Relaxed structures from a DFT study of 1,2,4-triazole adsorbed on bare Co(0001)

They can include metastable forms and reference structures, such as a clean host or a free molecule. Learned potentials proposed many of the starting structures, and made any amorphous part.

A slab (C2Co64H3N3, net moment 115.3 μB), relaxed in r2SCAN+rVV10 with the first 32 atoms held:
72
Lattice="9.8533 0 0 -4.9267 8.5332 0 0 0 27" pbc="T T F"
Co 0 1.422 5
Co 2.463 1.422 5
Co 4.927 1.422 5
Co 7.39 1.422 5
Co -1.232 3.555 5
Co 1.232 3.555 5
Co 3.695 3.555 5
Co 6.158 3.555 5
Co -2.463 5.689 5
Co 0 5.689 5
Co 2.463 5.689 5
Co 4.927 5.689 5
Co -3.695 7.822 5
Co -1.232 7.822 5
Co 1.232 7.822 5
Co 3.695 7.822 5
Co 1.232 0.711 7.001
Co 3.695 0.711 7.001
Co 6.158 0.711 7.001
Co 8.622 0.711 7.001
Co 0 2.844 7.001
Co 2.463 2.844 7.001
Co 4.927 2.844 7.001
Co 7.39 2.844 7.001
Co -1.232 4.978 7.001
Co 1.232 4.978 7.001
Co 3.695 4.978 7.001
Co 6.158 4.978 7.001
Co -2.463 7.111 7.001
Co 0 7.111 7.001
Co 2.463 7.111 7.001
Co 4.927 7.111 7.001
Co -3.732 7.843 9.047
Co -0.062 1.436 9.091
Co 2.423 1.45 9.051
Co 4.886 1.447 9.053
Co 7.369 1.434 9.089
Co -1.272 3.585 9.054
Co 1.191 3.576 9.054
Co 3.654 3.579 9.07
Co 6.116 3.578 9.053
Co -2.505 5.713 9.065
Co -0.042 5.713 9.062
Co 2.425 5.713 9.054
Co 4.883 5.709 9.051
Co -1.274 7.845 9.065
Co 1.185 7.841 9.054
Co 3.652 7.869 9.091
Co 1.218 0.729 10.96
Co 3.66 0.73 10.99
Co 6.109 0.73 10.969
Co -0.028 2.873 10.976
Co 2.427 2.863 10.992
Co 4.893 2.864 10.99
Co 7.348 2.878 10.968
Co -1.268 5 10.989
Co 1.197 4.997 10.985
Co 3.661 4.999 10.992
Co 6.124 4.998 10.99
Co -2.5 7.132 10.996
Co -0.038 7.13 10.989
Co 2.424 7.12 10.976
Co 4.904 7.112 10.958
Co 8.589 0.729 11.191
N 8.621 0.706 13.197
H -4.408 8.201 13.416
N 9.606 0.118 13.915
H 6.907 1.719 13.88
C 7.808 1.183 14.138
C 9.349 0.263 15.22
N 8.221 0.931 15.394
H -4.787 8.409 15.993

A slab (C2Co64H3N3, net moment 115.3 μB), relaxed in r2SCAN+rVV10 with the first 32 atoms held:
72
Lattice="9.8533 0 0 -4.9267 8.5332 0 0 0 27" pbc="T T F"
Co 0 1.422 5
Co 2.463 1.422 5
Co 4.927 1.422 5
Co 7.39 1.422 5
Co -1.232 3.555 5
Co 1.232 3.555 5
Co 3.695 3.555 5
Co 6.158 3.555 5
Co -2.463 5.689 5
Co 0 5.689 5
Co 2.463 5.689 5
Co 4.927 5.689 5
Co -3.695 7.822 5
Co -1.232 7.822 5
Co 1.232 7.822 5
Co 3.695 7.822 5
Co 1.232 0.711 7.001
Co 3.695 0.711 7.001
Co 6.158 0.711 7.001
Co 8.622 0.711 7.001
Co 0 2.844 7.001
Co 2.463 2.844 7.001
Co 4.927 2.844 7.001
Co 7.39 2.844 7.001
Co -1.232 4.978 7.001
Co 1.232 4.978 7.001
Co 3.695 4.978 7.001
Co 6.158 4.978 7.001
Co -2.463 7.111 7.001
Co 0 7.111 7.001
Co 2.463 7.111 7.001
Co 4.927 7.111 7.001
Co 2.417 1.443 9.05
Co -2.501 5.712 9.049
Co 4.883 5.721 9.05
Co -0.042 1.447 9.063
Co 7.352 1.443 9.054
Co 4.886 1.468 9.092
Co -1.274 3.583 9.051
Co 1.19 3.583 9.053
Co 3.675 3.568 9.092
Co 6.096 3.567 9.09
Co -0.04 5.714 9.07
Co 2.422 5.711 9.056
Co -3.737 7.847 9.062
Co -1.27 7.845 9.052
Co 1.187 7.848 9.056
Co 3.653 7.848 9.063
Co 1.196 0.73 10.989
Co 3.65 0.717 10.967
Co 6.128 0.724 10.977
Co 8.588 0.732 10.99
Co -0.036 2.866 10.988
Co 2.411 2.863 10.966
Co 7.372 2.867 10.966
Co -1.267 4.999 10.992
Co 1.197 4.998 10.992
Co 3.655 5.011 10.974
Co 6.135 5.019 10.958
Co -2.498 7.132 10.99
Co -0.036 7.135 10.994
Co 2.428 7.133 10.987
Co 4.893 7.134 10.99
Co 4.891 2.868 11.195
N 4.885 2.948 13.22
H 6.551 4.227 13.679
H 3.202 1.726 13.772
C 5.715 3.625 14.005
C 4.017 2.356 14.094
N 5.346 3.436 15.273
N 4.264 2.629 15.356
H 5.762 3.808 16.11

A slab (C2Co64H3N3, net moment 115.3 μB), relaxed in r2SCAN+rVV10 with the first 32 atoms held:
72
Lattice="9.8533 0 0 -4.9267 8.5332 0 0 0 27" pbc="T T F"
Co 0 1.422 5
Co 2.463 1.422 5
Co 4.927 1.422 5
Co 7.39 1.422 5
Co -1.232 3.555 5
Co 1.232 3.555 5
Co 3.695 3.555 5
Co 6.158 3.555 5
Co -2.463 5.689 5
Co 0 5.689 5
Co 2.463 5.689 5
Co 4.927 5.689 5
Co -3.695 7.822 5
Co -1.232 7.822 5
Co 1.232 7.822 5
Co 3.695 7.822 5
Co 1.232 0.711 7.001
Co 3.695 0.711 7.001
Co 6.158 0.711 7.001
Co 8.622 0.711 7.001
Co 0 2.844 7.001
Co 2.463 2.844 7.001
Co 4.927 2.844 7.001
Co 7.39 2.844 7.001
Co -1.232 4.978 7.001
Co 1.232 4.978 7.001
Co 3.695 4.978 7.001
Co 6.158 4.978 7.001
Co -2.463 7.111 7.001
Co 0 7.111 7.001
Co 2.463 7.111 7.001
Co 4.927 7.111 7.001
Co 4.888 5.718 9.05
Co -1.268 7.844 9.049
Co -0.039 1.445 9.063
Co 2.418 1.443 9.053
Co 7.357 1.445 9.051
Co 4.886 1.47 9.091
Co -1.274 3.581 9.056
Co 1.194 3.58 9.055
Co 3.675 3.567 9.088
Co 6.098 3.567 9.095
Co -2.499 5.71 9.051
Co -0.038 5.71 9.07
Co 2.422 5.711 9.053
Co -3.734 7.846 9.062
Co 1.19 7.844 9.05
Co 3.655 7.846 9.063
Co 1.199 0.729 10.99
Co 3.653 0.713 10.965
Co 6.136 0.712 10.958
Co 8.591 0.729 10.989
Co -0.031 2.864 10.987
Co 2.423 2.863 10.976
Co 7.372 2.863 10.975
Co -1.265 4.998 10.993
Co 1.202 4.996 10.993
Co 3.657 5.011 10.966
Co 6.135 5.016 10.967
Co -2.495 7.131 10.988
Co -0.033 7.131 10.992
Co 2.431 7.13 10.99
Co 4.894 7.132 10.989
Co 4.896 2.862 11.197
N 4.984 2.826 13.221
H 5.099 0.73 13.685
H 4.947 4.908 13.767
C 5.085 1.76 14.009
C 5.011 3.88 14.092
N 5.168 2.177 15.274
N 5.123 3.526 15.352
H 5.26 1.625 16.111

A slab (C2Co64H3N3, net moment 115.2 μB), relaxed in r2SCAN+rVV10 with the first 32 atoms held:
72
Lattice="9.8533 0 0 -4.9267 8.5332 0 0 0 27" pbc="T T F"
Co 0 1.422 5
Co 2.463 1.422 5
Co 4.927 1.422 5
Co 7.39 1.422 5
Co -1.232 3.555 5
Co 1.232 3.555 5
Co 3.695 3.555 5
Co 6.158 3.555 5
Co -2.463 5.689 5
Co 0 5.689 5
Co 2.463 5.689 5
Co 4.927 5.689 5
Co -3.695 7.822 5
Co -1.232 7.822 5
Co 1.232 7.822 5
Co 3.695 7.822 5
Co 1.232 0.711 7.001
Co 3.695 0.711 7.001
Co 6.158 0.711 7.001
Co 8.622 0.711 7.001
Co 0 2.844 7.001
Co 2.463 2.844 7.001
Co 4.927 2.844 7.001
Co 7.39 2.844 7.001
Co -1.232 4.978 7.001
Co 1.232 4.978 7.001
Co 3.695 4.978 7.001
Co 6.158 4.978 7.001
Co -2.463 7.111 7.001
Co 0 7.111 7.001
Co 2.463 7.111 7.001
Co 4.927 7.111 7.001
Co 4.881 5.724 9.042
Co 2.422 1.447 9.051
Co 4.883 1.448 9.054
Co 7.351 1.444 9.051
Co -0.037 1.453 9.06
Co -1.276 3.59 9.067
Co 1.192 3.592 9.07
Co 3.656 3.581 9.056
Co 6.113 3.579 9.057
Co -2.5 5.711 9.059
Co -0.041 5.692 9.144
Co 2.409 5.704 9.071
Co -1.262 7.836 9.066
Co 1.175 7.838 9.064
Co 3.655 7.849 9.053
Co -3.733 7.852 9.062
Co 1.207 0.745 10.989
Co 3.664 0.723 10.975
Co 6.12 0.731 10.972
Co 8.593 0.741 10.986
Co 7.335 2.843 10.979
Co -0.025 2.875 10.971
Co 2.424 2.865 10.976
Co 4.887 2.856 10.985
Co 3.676 4.994 10.972
Co 6.083 4.993 10.964
Co -2.51 7.147 10.974
Co 4.898 7.133 10.986
Co 2.463 7.16 10.952
Co -1.376 4.981 11.088
Co 1.277 5.013 11.136
Co -0.017 7.127 11.069
H -1.191 4.573 12.665
C -0.803 5.713 12.834
N 0.56 5.913 12.812
C 0.816 6.717 13.895
N -1.245 6.329 13.972
H 1.8 7.088 14.131
H -2.201 6.46 14.263
N -0.245 6.982 14.615

A slab (C2Co64H3N3, net moment 103.6 μB), relaxed in rev-vdW-DF2 with the first 32 atoms held:
72
Lattice="9.8918 0 0 -4.9459 8.5665 0 0 0 27.1053" pbc="T T F"
Co 0 1.428 5.019
Co 2.473 1.428 5.019
Co 4.946 1.428 5.019
Co 7.419 1.428 5.019
Co -1.237 3.569 5.019
Co 1.237 3.569 5.019
Co 3.709 3.569 5.019
Co 6.182 3.569 5.019
Co -2.473 5.711 5.019
Co 0 5.711 5.019
Co 2.473 5.711 5.019
Co 4.946 5.711 5.019
Co -3.709 7.853 5.019
Co -1.237 7.853 5.019
Co 1.237 7.853 5.019
Co 3.709 7.853 5.019
Co 1.237 0.714 7.028
Co 3.709 0.714 7.028
Co 6.182 0.714 7.028
Co 8.656 0.714 7.028
Co 0 2.855 7.028
Co 2.473 2.855 7.028
Co 4.946 2.855 7.028
Co 7.419 2.855 7.028
Co -1.237 4.997 7.028
Co 1.237 4.997 7.028
Co 3.709 4.997 7.028
Co 6.182 4.997 7.028
Co -2.473 7.139 7.028
Co 0 7.139 7.028
Co 2.473 7.139 7.028
Co 4.946 7.139 7.028
Co -0.01 1.413 9.086
Co 2.485 1.427 9.061
Co 4.957 1.425 9.066
Co 7.446 1.412 9.089
Co -1.227 3.567 9.062
Co 1.246 3.562 9.067
Co 3.718 3.564 9.071
Co 6.19 3.561 9.066
Co -2.463 5.706 9.069
Co 0.009 5.706 9.069
Co 2.484 5.707 9.067
Co 4.953 5.701 9.061
Co -3.696 7.845 9.056
Co -1.227 7.847 9.069
Co 1.244 7.846 9.063
Co 3.718 7.869 9.086
Co 1.268 0.708 10.982
Co 3.715 0.71 11.017
Co 6.168 0.71 10.995
Co 0.014 2.863 11.001
Co 2.48 2.852 11.014
Co 4.951 2.853 11.017
Co 7.415 2.87 10.995
Co -1.232 4.998 11.014
Co 1.243 4.994 11.015
Co 3.717 4.993 11.014
Co 6.188 4.995 11.017
Co -2.468 7.136 11.021
Co 0.002 7.134 11.014
Co 2.473 7.123 11.001
Co 4.967 7.114 10.983
Co 8.662 0.71 11.171
N 8.696 0.694 13.163
H -4.366 8.237 13.378
N 9.696 0.12 13.886
H 6.961 1.7 13.851
C 7.876 1.173 14.11
C 9.441 0.274 15.197
N 8.3 0.933 15.369
H -4.739 8.464 15.975

A slab (C2Co64H3N3, net moment 105.7 μB), relaxed in vdW-DF2 with the first 32 atoms held:
72
Lattice="10.2031 0 0 -5.1016 8.8362 0 0 0 27.9585" pbc="T T F"
Co 0 1.472 5.178
Co 2.55 1.472 5.178
Co 5.102 1.472 5.178
Co 7.652 1.472 5.178
Co -1.276 3.681 5.178
Co 1.276 3.681 5.178
Co 3.826 3.681 5.178
Co 6.377 3.681 5.178
Co -2.55 5.891 5.178
Co 0 5.891 5.178
Co 2.55 5.891 5.178
Co 5.102 5.891 5.178
Co -3.826 8.1 5.178
Co -1.276 8.1 5.178
Co 1.276 8.1 5.178
Co 3.826 8.1 5.178
Co 1.276 0.736 7.249
Co 3.826 0.736 7.249
Co 6.377 0.736 7.249
Co 8.928 0.736 7.249
Co 0 2.945 7.249
Co 2.55 2.945 7.249
Co 5.102 2.945 7.249
Co 7.652 2.945 7.249
Co -1.276 5.155 7.249
Co 1.276 5.155 7.249
Co 3.826 5.155 7.249
Co 6.377 5.155 7.249
Co -2.55 7.363 7.249
Co 0 7.363 7.249
Co 2.55 7.363 7.249
Co 5.102 7.363 7.249
Co 2.565 1.47 9.347
Co -1.263 3.678 9.35
Co 5.111 5.879 9.347
Co -3.81 8.091 9.344
Co 1.284 8.091 9.35
Co -0.012 1.453 9.384
Co 5.114 1.469 9.351
Co 7.686 1.453 9.387
Co 1.288 3.672 9.352
Co 3.837 3.675 9.362
Co 6.386 3.672 9.351
Co -2.539 5.884 9.358
Co 0.012 5.884 9.357
Co 2.565 5.884 9.352
Co -1.264 8.092 9.358
Co 3.837 8.12 9.384
Co 1.313 0.727 11.328
Co 6.36 0.73 11.338
Co 0.018 2.955 11.342
Co 7.649 2.962 11.337
Co 2.551 7.342 11.342
Co 5.128 7.334 11.327
Co 3.834 0.731 11.361
Co 2.56 2.939 11.359
Co 5.11 2.94 11.362
Co 1.285 5.149 11.358
Co 3.836 5.149 11.359
Co 6.385 5.15 11.361
Co -1.268 5.153 11.359
Co -2.543 7.358 11.366
Co 0.005 7.357 11.359
Co 8.935 0.732 11.561
N 8.96 0.714 13.657
H -4.576 8.494 13.907
N 9.959 0.115 14.394
H 7.245 1.736 14.358
C 8.144 1.198 14.607
C 9.695 0.268 15.711
N 8.559 0.946 15.879
H -4.97 8.72 16.487

The free adsorbate (C2H3N3), relaxed in rev-vdW-DF2:
8
C2H3N3
C 1.198 -0.334 -0.059
N 0.174 -1.197 -0.318
C -0.899 -0.44 -0.142
N -0.522 0.811 0.205
N 0.83 0.901 0.265
H 2.245 -0.619 -0.109
H -1.935 -0.747 -0.252
H -1.092 1.625 0.409

The free adsorbate (C2H3N3), relaxed in vdW-DF2:
8
C2H3N3
C 1.206 -0.334 -0.059
N 0.172 -1.201 -0.319
C -0.904 -0.443 -0.143
N -0.53 0.816 0.207
N 0.841 0.906 0.266
H 2.242 -0.622 -0.11
H -1.931 -0.749 -0.252
H -1.096 1.627 0.409
